Relaxed structures from a DFT study of Pt on Mo's site at the 1/2⟨111⟩ screw dislocation in Mo (Im-3m)

They can include metastable forms and reference structures, such as a clean host or a free molecule. Learned potentials proposed many of the starting structures, and made any amorphous part.

The defect in the dipole's cell (Mo692Pt), relaxed in PBEsol with the first 510 atoms held:
693
Lattice="26.8772 -24.396 1.3538 26.8772 24.396 -1.3538 0 0 8.1315" pbc="T T T"
Mo 27.551 21.079 -1.038
Mo 37.763 12.198 -0.619
Mo 18.612 9.994 -0.378
Mo 33.944 9.976 -0.445
Mo 33.944 14.419 -0.445
Mo 18.619 5.584 -0.28
Mo 22.465 7.778 -0.258
Mo 30.125 7.75 -0.296
Mo 26.304 9.98 -0.275
Mo 22.466 12.197 -0.3
Mo 30.128 12.197 -0.337
Mo 26.304 14.414 -0.275
Mo 22.464 16.616 -0.258
Mo 30.125 16.645 -0.294
Mo 30.104 3.303 -0.164
Mo 26.291 5.543 -0.197
Mo 26.291 18.851 -0.195
Mo 30.104 21.093 -0.162
Mo 18.591 1.157 -0.052
Mo 9.552 3.385 -0.087
Mo 22.445 3.35 -0.132
Mo 26.25 1.105 -0.048
Mo 26.25 23.29 -0.046
Mo 9.573 7.785 0.066
Mo 18.54 -3.298 0.217
Mo 14.756 -1.093 0.219
Mo 40.31 7.77 0.152
Mo 13.46 5.582 0.335
Mo 13.452 9.99 0.295
Mo 36.489 9.981 0.348
Mo 36.489 14.414 0.348
Mo 4.481 -1.073 0.375
Mo 50.574 -1.123 0.409
Mo 14.707 -5.544 0.492
Mo 8.275 1.167 0.533
Mo 17.328 7.789 0.514
Mo 32.672 7.75 0.537
Mo 32.672 12.197 0.495
Mo 32.671 16.646 0.538
Mo 4.43 3.369 0.609
Mo 21.183 9.991 0.593
Mo 28.854 9.975 0.601
Mo 25.027 12.197 0.622
Mo 21.183 14.403 0.593
Mo 28.854 14.42 0.602
Mo 10.887 -7.77 0.749
Mo 13.476 1.164 0.683
Mo 17.332 3.379 0.684
Mo 28.844 5.531 0.683
Mo 46.68 5.524 0.719
Mo 21.181 5.573 0.682
Mo 25.023 7.767 0.661
Mo 25.022 16.627 0.661
Mo 28.843 18.864 0.685
Mo 10.882 -3.336 0.824
Mo 28.804 1.088 0.845
Mo 24.998 3.333 0.777
Mo 8.274 5.585 0.841
Mo 24.997 21.062 0.779
Mo 24.946 -1.106 0.948
Mo 21.143 1.14 0.86
Mo 42.856 7.758 0.922
Mo 7.066 -5.528 0.996
Mo 17.288 -1.068 1.019
Mo 24.905 -18.852 1.096
Mo 24.905 -5.544 1.097
Mo 21.092 -3.304 1.065
Mo 12.16 3.405 1.129
Mo 12.16 7.783 1.13
Mo 39.037 9.986 1.128
Mo 32.578 -18.811 1.182
Mo 21.071 -16.646 1.194
Mo 28.732 -16.617 1.158
Mo 24.893 -14.415 1.175
Mo 21.069 -12.198 1.237
Mo 28.731 -12.198 1.2
Mo 24.893 -9.98 1.175
Mo 21.071 -7.75 1.196
Mo 28.732 -7.779 1.159
Mo 7.031 -1.067 1.238
Mo 17.253 -14.42 1.345
Mo 32.585 -14.402 1.279
Mo 17.252 -9.977 1.346
Mo 17.254 -5.528 1.26
Mo 35.217 7.758 1.334
Mo 16.033 9.992 1.327
Mo 35.216 12.198 1.302
Mo 35.217 16.638 1.335
Mo 13.438 -3.337 1.432
Mo 3.176 1.141 1.397
Mo 49.269 1.088 1.41
Mo 16.046 5.584 1.418
Mo 31.4 9.973 1.448
Mo 31.4 14.422 1.449
Mo 13.434 -12.198 1.52
Mo 13.433 -7.771 1.506
Mo 31.394 5.524 1.536
Mo 19.9 7.787 1.502
Mo 23.747 9.985 1.53
Mo 19.897 12.197 1.456
Mo 27.58 12.197 1.513
Mo 23.747 14.409 1.53
Mo 31.394 18.871 1.538
Mo 10.846 1.166 1.581
Mo 6.988 3.379 1.576
Mo 19.891 3.368 1.649
Mo 23.737 5.558 1.61
Mo 27.576 7.757 1.552
Mo 27.576 16.637 1.553
Mo 23.736 18.836 1.611
Mo 16.045 1.166 1.726
Mo 27.551 3.316 1.671
Mo 27.551 21.079 1.672
Mo 27.5 -23.273 1.845
Mo 9.613 -5.544 1.763
Mo 27.5 -1.123 1.845
Mo 23.697 1.122 1.766
Mo 23.645 -21.079 1.938
Mo 23.645 -3.317 1.94
Mo 19.838 -1.074 1.882
Mo 10.861 5.582 1.923
Mo 41.585 9.981 1.909
Mo 27.46 -18.837 2
Mo 27.46 -5.559 2.001
Mo 5.78 -3.297 2.04
Mo 9.564 -1.092 2.039
Mo 23.621 -16.638 2.058
Mo 31.297 -16.608 2.109
Mo 27.449 -14.409 2.081
Mo 23.616 -12.198 2.098
Mo 27.449 -9.986 2.081
Mo 23.62 -7.758 2.059
Mo 19.802 -5.525 2.075
Mo 15.989 -3.308 2.129
Mo 37.763 7.77 2.105
Mo 37.763 12.198 2.091
Mo 19.796 -14.423 2.162
Mo 31.3 -12.198 2.155
Mo 19.796 -9.974 2.163
Mo 1.927 -1.089 2.201
Mo 14.747 7.785 2.193
Mo 35.164 -14.403 2.285
Mo 15.981 -12.198 2.309
Mo 15.98 -7.759 2.277
Mo 51.823 1.105 2.303
Mo 5.729 1.157 2.31
Mo 14.768 3.384 2.347
Mo 18.612 9.994 2.332
Mo 33.944 9.976 2.265
Mo 33.944 14.419 2.266
Mo 47.969 3.303 2.419
Mo 18.619 5.584 2.431
Mo 30.125 7.75 2.415
Mo 26.304 9.98 2.436
Mo 22.466 12.197 2.411
Mo 30.128 12.197 2.373
Mo 26.304 14.414 2.436
Mo 30.125 16.645 2.417
Mo 12.16 -9.986 2.483
Mo 12.16 -5.555 2.483
Mo 12.159 -1.109 2.486
Mo 30.104 3.303 2.546
Mo 26.291 5.543 2.514
Mo 22.465 7.778 2.452
Mo 22.464 16.616 2.452
Mo 26.291 18.851 2.515
Mo 30.104 21.093 2.549
Mo 9.552 3.385 2.624
Mo 22.445 3.35 2.579
Mo 26.25 1.105 2.663
Mo 18.591 1.157 2.659
Mo 26.25 23.29 2.665
Mo 26.199 -21.062 2.832
Mo 8.331 -3.307 2.838
Mo 26.198 -3.333 2.834
Mo 22.392 -1.089 2.766
Mo 9.573 7.785 2.777
Mo 22.353 -18.865 2.926
Mo 30.016 -18.822 2.929
Mo 26.174 -16.628 2.949
Mo 26.174 -7.768 2.95
Mo 22.352 -5.531 2.928
Mo 18.54 -3.298 2.928
Mo 14.756 -1.093 2.93
Mo 40.31 7.77 2.862
Mo 22.342 -14.42 3.009
Mo 30.013 -14.404 3.018
Mo 26.17 -12.198 2.989
Mo 22.342 -9.975 3.01
Mo 30.013 -9.992 3.018
Mo 13.46 5.582 3.046
Mo 13.452 9.99 3.005
Mo 18.525 -16.647 3.072
Mo 33.869 -16.606 3.099
Mo 18.525 -12.198 3.116
Mo 18.525 -7.75 3.074
Mo 4.481 -1.073 3.086
Mo 50.574 -1.123 3.12
Mo 36.489 9.981 3.058
Mo 36.489 14.414 3.059
Mo 14.707 -5.544 3.203
Mo 8.275 1.167 3.243
Mo 17.328 7.789 3.224
Mo 32.672 7.75 3.247
Mo 32.672 12.197 3.205
Mo 32.671 16.646 3.249
Mo 37.745 -14.406 3.317
Mo 14.708 -9.982 3.263
Mo 4.43 3.369 3.32
Mo 21.183 9.991 3.303
Mo 28.854 9.975 3.312
Mo 25.027 12.197 3.332
Mo 21.183 14.403 3.303
Mo 28.854 14.42 3.313
Mo 13.476 1.164 3.394
Mo 17.332 3.379 3.394
Mo 28.844 5.531 3.393
Mo 46.68 5.524 3.429
Mo 21.181 5.573 3.393
Mo 25.023 7.767 3.371
Mo 25.022 16.627 3.372
Mo 28.844 18.864 3.396
Mo 10.887 -7.77 3.459
Mo 10.882 -3.336 3.535
Mo 24.998 3.333 3.488
Mo 24.997 21.062 3.489
Mo 21.143 1.14 3.571
Mo 28.804 1.088 3.556
Mo 8.274 5.585 3.552
Mo 42.856 7.758 3.633
Mo 28.753 -21.045 3.743
Mo 7.066 -5.528 3.707
Mo 17.288 -1.068 3.73
Mo 24.946 -1.106 3.658
Mo 24.905 -18.852 3.806
Mo 24.905 -5.544 3.808
Mo 21.092 -3.304 3.775
Mo 12.16 3.405 3.839
Mo 12.16 7.783 3.84
Mo 39.037 9.986 3.839
Mo 32.578 -18.811 3.893
Mo 21.071 -16.646 3.905
Mo 28.732 -16.617 3.869
Mo 24.893 -14.415 3.885
Mo 21.069 -12.198 3.948
Mo 28.731 -12.198 3.911
Mo 24.893 -9.98 3.886
Mo 21.071 -7.75 3.906
Mo 28.732 -7.779 3.869
Mo 7.031 -1.067 3.949
Mo 32.585 -14.402 3.989
Mo 17.254 -5.528 3.97
Mo 35.217 7.758 4.045
Mo 16.033 9.992 4.037
Mo 35.216 12.198 4.013
Mo 35.217 16.638 4.045
Mo 17.253 -14.42 4.055
Mo 17.253 -9.977 4.056
Mo 13.438 -3.337 4.143
Mo 3.176 1.141 4.108
Mo 49.269 1.088 4.12
Mo 16.046 5.584 4.129
Mo 13.434 -12.198 4.23
Mo 13.433 -7.771 4.217
Mo 31.394 5.524 4.246
Mo 19.9 7.787 4.213
Mo 23.747 9.985 4.24
Mo 31.4 9.973 4.158
Mo 19.897 12.197 4.166
Mo 27.58 12.197 4.223
Mo 23.747 14.409 4.24
Mo 31.4 14.422 4.159
Mo 31.394 18.871 4.248
Mo 10.846 1.166 4.292
Mo 6.988 3.379 4.286
Mo 23.737 5.558 4.321
Mo 27.576 7.757 4.262
Mo 27.576 16.637 4.264
Mo 23.736 18.836 4.321
Mo 16.045 1.166 4.437
Mo 27.551 3.316 4.381
Mo 19.891 3.368 4.359
Mo 27.551 21.079 4.383
Mo 9.613 -5.544 4.473
Mo 23.697 1.122 4.476
Mo 27.5 -23.273 4.556
Mo 23.645 -21.079 4.649
Mo 19.838 -1.074 4.593
Mo 27.5 -1.123 4.556
Mo 10.861 5.582 4.634
Mo 41.585 9.981 4.619
Mo 27.46 -18.837 4.71
Mo 27.46 -5.559 4.711
Mo 23.645 -3.317 4.651
Mo 9.564 -1.092 4.749
Mo 23.621 -16.638 4.768
Mo 31.297 -16.608 4.82
Mo 27.449 -14.409 4.792
Mo 23.616 -12.198 4.809
Mo 27.449 -9.986 4.792
Mo 23.62 -7.758 4.77
Mo 19.802 -5.525 4.785
Mo 5.78 -3.298 4.751
Mo 15.989 -3.308 4.839
Mo 37.763 7.77 4.815
Mo 37.763 12.198 4.802
Mo 19.796 -14.423 4.873
Mo 31.3 -12.198 4.865
Mo 19.796 -9.974 4.874
Mo 1.927 -1.089 4.911
Mo 14.747 7.785 4.903
Mo 35.164 -14.403 4.996
Mo 15.981 -12.198 5.019
Mo 15.98 -7.759 4.987
Mo 51.823 1.105 5.013
Mo 5.729 1.157 5.021
Mo 18.612 9.994 5.043
Mo 33.944 9.976 4.976
Mo 33.944 14.419 4.976
Mo 47.969 3.303 5.129
Mo 14.768 3.384 5.058
Mo 18.619 5.584 5.141
Mo 30.125 7.75 5.125
Mo 26.304 9.98 5.146
Mo 22.466 12.197 5.121
Mo 30.128 12.197 5.084
Mo 26.304 14.414 5.146
Mo 30.125 16.645 5.127
Mo 12.16 -9.986 5.193
Mo 12.16 -5.555 5.193
Mo 12.159 -1.109 5.196
Mo 26.291 5.543 5.224
Mo 22.465 7.778 5.163
Mo 22.464 16.616 5.163
Mo 26.291 18.851 5.226
Mo 30.104 3.303 5.257
Mo 9.552 3.385 5.334
Mo 22.445 3.35 5.289
Mo 30.104 21.093 5.259
Mo 26.25 1.105 5.373
Mo 18.591 1.157 5.369
Mo 26.25 23.29 5.375
Mo 26.199 -21.062 5.543
Mo 8.331 -3.307 5.549
Mo 26.198 -3.333 5.544
Mo 22.392 -1.089 5.476
Mo 9.573 7.785 5.487
Mo 22.353 -18.865 5.636
Mo 30.016 -18.822 5.64
Mo 22.352 -5.531 5.639
Mo 18.54 -3.298 5.638
Mo 14.756 -1.093 5.64
Mo 40.31 7.77 5.573
Mo 26.174 -16.628 5.66
Mo 22.342 -14.42 5.719
Mo 30.013 -14.404 5.729
Mo 26.17 -12.198 5.7
Mo 22.342 -9.975 5.72
Mo 30.013 -9.992 5.729
Mo 26.174 -7.768 5.661
Mo 13.452 9.99 5.716
Mo 18.525 -16.647 5.783
Mo 33.869 -16.606 5.809
Mo 18.525 -12.198 5.827
Mo 18.525 -7.75 5.785
Mo 4.481 -1.073 5.796
Mo 50.574 -1.123 5.83
Mo 13.46 5.582 5.756
Mo 36.489 9.981 5.769
Mo 36.489 14.414 5.769
Mo 14.707 -5.544 5.913
Mo 17.328 7.789 5.935
Mo 32.672 12.197 5.916
Mo 37.745 -14.406 6.027
Mo 14.708 -9.982 5.973
Mo 8.275 1.167 5.954
Mo 4.43 3.369 6.03
Mo 32.672 7.75 5.958
Mo 21.183 9.991 6.014
Mo 28.854 9.975 6.022
Mo 25.027 12.197 6.043
Mo 21.183 14.403 6.014
Mo 28.854 14.42 6.024
Mo 32.671 16.646 5.96
Mo 13.476 1.164 6.105
Mo 17.332 3.379 6.105
Mo 28.844 5.531 6.104
Mo 46.68 5.524 6.14
Mo 21.181 5.573 6.103
Mo 25.023 7.767 6.082
Mo 25.022 16.627 6.083
Mo 28.844 18.864 6.107
Mo 10.887 -7.77 6.17
Mo 10.882 -3.336 6.245
Mo 24.998 3.333 6.198
Mo 24.997 21.062 6.2
Mo 21.143 1.14 6.281
Mo 28.804 1.088 6.266
Mo 8.274 5.585 6.262
Mo 42.856 7.758 6.343
Mo 7.066 -5.528 6.417
Mo 17.288 -1.068 6.44
Mo 24.946 -1.106 6.369
Mo 28.753 -21.045 6.454
Mo 24.905 -18.852 6.517
Mo 24.905 -5.544 6.518
Mo 21.092 -3.304 6.486
Mo 39.037 9.986 6.549
Mo 32.578 -18.811 6.603
Mo 21.071 -16.646 6.615
Mo 28.732 -16.617 6.579
Mo 24.893 -14.415 6.596
Mo 28.731 -12.198 6.621
Mo 24.893 -9.98 6.596
Mo 21.071 -7.75 6.617
Mo 28.732 -7.779 6.58
Mo 12.16 3.405 6.55
Mo 12.16 7.783 6.551
Mo 32.585 -14.402 6.7
Mo 21.069 -12.198 6.658
Mo 17.254 -5.528 6.681
Mo 7.031 -1.067 6.659
Mo 16.033 9.992 6.748
Mo 35.216 12.198 6.724
Mo 17.253 -14.42 6.766
Mo 17.253 -9.977 6.767
Mo 3.176 1.141 6.819
Mo 49.269 1.088 6.83
Mo 16.046 5.584 6.839
Mo 35.217 7.758 6.756
Mo 35.217 16.638 6.756
Mo 13.434 -12.198 6.941
Mo 13.433 -7.771 6.927
Mo 13.438 -3.337 6.854
Mo 19.9 7.787 6.924
Mo 31.4 9.973 6.869
Mo 19.897 12.197 6.877
Mo 27.58 12.197 6.934
Mo 31.4 14.422 6.87
Mo 10.846 1.166 7.003
Mo 6.988 3.379 6.997
Mo 31.394 5.524 6.957
Mo 23.737 5.558 7.032
Mo 27.576 7.757 6.973
Mo 23.747 9.985 6.951
Mo 23.747 14.409 6.951
Mo 27.576 16.637 6.974
Mo 23.736 18.836 7.032
Mo 31.394 18.871 6.959
Mo 16.045 1.166 7.148
Mo 27.551 3.316 7.092
Mo 19.891 3.368 7.07
Mo 9.613 -5.544 7.184
Mo 23.697 1.122 7.187
Mo 27.5 -23.273 7.266
Mo 19.838 -1.074 7.304
Mo 27.5 -1.123 7.266
Mo 10.861 5.582 7.345
Mo 41.585 9.981 7.329
Mo 23.645 -21.079 7.359
Mo 27.46 -18.837 7.421
Mo 27.46 -5.559 7.421
Mo 23.645 -3.317 7.361
Mo 23.621 -16.638 7.479
Mo 31.297 -16.608 7.53
Mo 27.449 -14.409 7.502
Mo 23.616 -12.198 7.519
Mo 27.449 -9.986 7.502
Mo 23.62 -7.758 7.48
Mo 19.802 -5.525 7.496
Mo 5.78 -3.297 7.462
Mo 15.989 -3.308 7.55
Mo 9.564 -1.092 7.46
Mo 37.763 7.77 7.526
Mo 19.796 -14.423 7.583
Mo 31.3 -12.198 7.575
Mo 19.796 -9.974 7.584
Mo 1.927 -1.089 7.622
Mo 14.747 7.785 7.614
Mo 35.164 -14.403 7.705
Mo 15.981 -12.198 7.729
Mo 15.98 -7.759 7.698
Mo 51.823 1.105 7.724
Mo 5.729 1.157 7.732
Mo 47.969 3.303 7.84
Mo 14.768 3.384 7.769
Mo 12.16 -9.986 7.904
Mo 12.16 -5.555 7.904
Mo 12.159 -1.109 7.907
Mo 22.392 -1.089 8.187
Mo 26.199 -21.062 8.253
Mo 22.353 -18.865 8.346
Mo 22.352 -5.531 8.349
Mo 8.33 -3.307 8.26
Mo 26.198 -3.333 8.254
Mo 30.016 -18.822 8.35
Mo 26.174 -16.628 8.37
Mo 22.342 -14.42 8.429
Mo 30.013 -14.404 8.439
Mo 26.17 -12.198 8.41
Mo 22.342 -9.975 8.43
Mo 30.013 -9.992 8.439
Mo 26.174 -7.768 8.371
Mo 18.525 -16.647 8.493
Mo 33.869 -16.606 8.519
Mo 18.525 -12.198 8.537
Mo 18.525 -7.75 8.495
Mo 37.745 -14.406 8.737
Mo 14.708 -9.982 8.684
Mo 28.753 -21.045 9.164
Mo 14.744 12.193 -0.547
Mo 18.616 14.401 -0.368
Mo 44.133 5.532 -0.07
Mo 40.287 -1.138 0.072
Mo 40.31 3.336 0.14
Mo 46.75 -3.366 0.35
Mo 36.488 5.549 0.389
Mo 36.476 1.112 0.503
Mo 17.324 12.195 0.471
Mo 37.741 -10.001 0.593
Mo 37.74 -5.691 0.551
Mo 42.882 -1.135 0.605
Mo 46.705 1.074 0.576
Mo 32.658 3.301 0.643
Mo 21.176 18.824 0.706
Mo 32.629 -1.153 0.849
Mo 41.633 -7.806 0.852
Mo 42.862 3.318 0.854
Mo 36.495 -3.389 1.018
Mo 28.761 -3.349 1.011
Mo 32.588 -5.582 1.119
Mo 45.486 -5.583 1.119
Mo 39.033 1.118 1.15
Mo 39.037 5.556 1.133
Mo 41.599 -3.374 1.178
Mo 49.314 -3.349 1.242
Mo 32.58 -9.995 1.264
Mo 16.04 14.397 1.337
Mo 36.452 -12.203 1.444
Mo 36.434 -7.816 1.395
Mo 45.44 -1.154 1.401
Mo 35.208 3.317 1.416
Mo 19.903 16.609 1.517
Mo 45.414 3.3 1.615
Mo 40.334 -10.002 1.652
Mo 40.339 -5.625 1.687
Mo 35.182 -1.146 1.656
Mo 31.366 1.076 1.68
Mo 41.584 1.104 1.786
Mo 44.208 -7.793 1.891
Mo 31.328 -3.364 1.897
Mo 41.585 5.548 1.877
Mo 31.295 -7.786 2.087
Mo 35.156 -5.587 2.108
Mo 37.758 3.342 2.143
Mo 44.195 -3.379 2.151
Mo 14.743 12.194 2.163
Mo 35.156 -9.996 2.267
Mo 37.708 -1.079 2.321
Mo 48.008 -1.14 2.252
Mo 33.94 5.532 2.331
Mo 18.617 14.4 2.341
Mo 39.01 -3.433 2.388
Mo 39.036 -12.202 2.48
Mo 39.041 -7.806 2.478
Mo 33.922 1.08 2.478
Mo 44.147 1.083 2.495
Mo 44.133 5.531 2.64
Mo 30.064 -1.14 2.71
Mo 42.924 -5.59 2.829
Mo 33.89 -3.372 2.788
Mo 40.301 -1.111 2.755
Mo 40.311 3.337 2.847
Mo 30.023 -5.572 2.9
Mo 33.873 -12.198 3.136
Mo 33.862 -7.79 3.063
Mo 46.751 -3.365 3.061
Mo 36.488 5.548 3.098
Mo 37.741 -5.593 3.229
Mo 36.474 1.118 3.208
Mo 17.324 12.196 3.182
Mo 37.739 -9.999 3.304
Mo 42.897 -1.135 3.311
Mo 46.706 1.074 3.286
Mo 32.657 3.302 3.354
Mo 21.175 18.824 3.416
Mo 41.625 -7.786 3.557
Mo 32.625 -1.149 3.56
Mo 42.864 3.317 3.564
Mo 36.426 -3.358 3.737
Mo 28.761 -3.349 3.721
Mo 32.586 -5.582 3.83
Mo 45.488 -5.581 3.832
Mo 39.037 5.557 3.844
Mo 41.642 -3.373 3.875
Mo 39.036 1.153 3.862
Mo 32.581 -9.993 3.975
Mo 49.313 -3.349 3.953
Mo 16.04 14.398 4.044
Mo 36.451 -7.781 4.104
Mo 45.447 -1.151 4.112
Mo 35.208 3.318 4.126
Mo 36.453 -12.201 4.154
Mo 19.903 16.609 4.228
Mo 45.415 3.301 4.327
Mo 40.332 -9.997 4.36
Mo 40.327 -5.592 4.408
Mo 35.176 -1.133 4.368
Mo 31.365 1.076 4.391
Mo 41.595 1.116 4.496
Mo 44.213 -7.793 4.6
Mo 31.324 -3.364 4.609
Mo 41.585 5.548 4.588
Mo 31.295 -7.785 4.798
Mo 35.159 -5.578 4.823
Mo 44.188 -3.376 4.872
Mo 37.76 3.338 4.857
Mo 14.744 12.193 4.873
Mo 35.157 -9.995 4.975
Mo 37.734 -1.064 5.014
Mo 48.009 -1.14 4.963
Mo 33.939 5.532 5.042
Mo 39.067 -3.356 5.069
Mo 18.617 14.399 5.052
Mo 39.037 -12.202 5.19
Mo 39.031 -7.798 5.179
Mo 33.922 1.085 5.19
Mo 44.147 1.08 5.207
Mo 30.065 -1.14 5.421
Mo 40.359 -1.043 5.447
Mo 44.134 5.532 5.351
Mo 42.921 -5.584 5.54
Mo 33.873 -3.374 5.507
Mo 30.021 -5.571 5.611
Mo 40.315 3.341 5.561
Mo 33.872 -12.2 5.846
Mo 33.867 -7.788 5.77
Mo 46.746 -3.365 5.772
Mo 36.488 5.548 5.81
Mo 36.477 1.112 5.923
Mo 17.324 12.196 5.893
Mo 37.74 -9.998 6.012
Mo 37.751 -5.589 5.959
Mo 42.899 -1.147 6.023
Mo 46.706 1.075 5.997
Mo 32.657 3.302 6.065
Mo 21.175 18.824 6.127
Mo 41.638 -7.813 6.261
Mo 32.63 -1.151 6.273
Mo 42.863 3.317 6.275
Mo 28.761 -3.349 6.432
Mo 36.471 -3.339 6.414
Mo 32.59 -5.582 6.543
Mo 45.489 -5.584 6.544
Mo 41.563 -3.388 6.599
Mo 39.032 1.131 6.588
Mo 39.036 5.556 6.556
Mo 32.582 -9.993 6.684
Mo 49.313 -3.349 6.663
Mo 36.444 -7.796 6.805
Mo 45.444 -1.154 6.826
Mo 35.209 3.319 6.838
Mo 16.04 14.397 6.757
Mo 36.453 -12.201 6.863
Mo 19.902 16.608 6.939
Mo 45.413 3.3 7.038
Mo 40.332 -10.002 7.069
Mo 40.353 -5.679 7.1
Mo 35.183 -1.131 7.076
Mo 31.366 1.076 7.102
Mo 41.591 1.114 7.213
Mo 44.21 -7.793 7.31
Mo 31.324 -3.364 7.32
Mo 41.586 5.549 7.298
Mo 31.296 -7.786 7.508
Mo 35.162 -5.588 7.53
Mo 44.166 -3.381 7.572
Mo 37.762 3.335 7.566
Mo 35.156 -9.999 7.685
Mo 37.746 -1.107 7.697
Mo 48.006 -1.139 7.674
Pt 38.977 -3.505 7.785
Mo 33.939 5.531 7.752
Mo 39.036 -12.204 7.901
Mo 39.04 -7.822 7.893
Mo 33.925 1.079 7.903
Mo 44.144 1.077 7.914
Mo 30.066 -1.139 8.131
Mo 42.92 -5.595 8.248
Mo 33.911 -3.376 8.214
Mo 30.022 -5.571 8.322
Mo 33.865 -7.791 8.481
Mo 33.873 -12.199 8.557
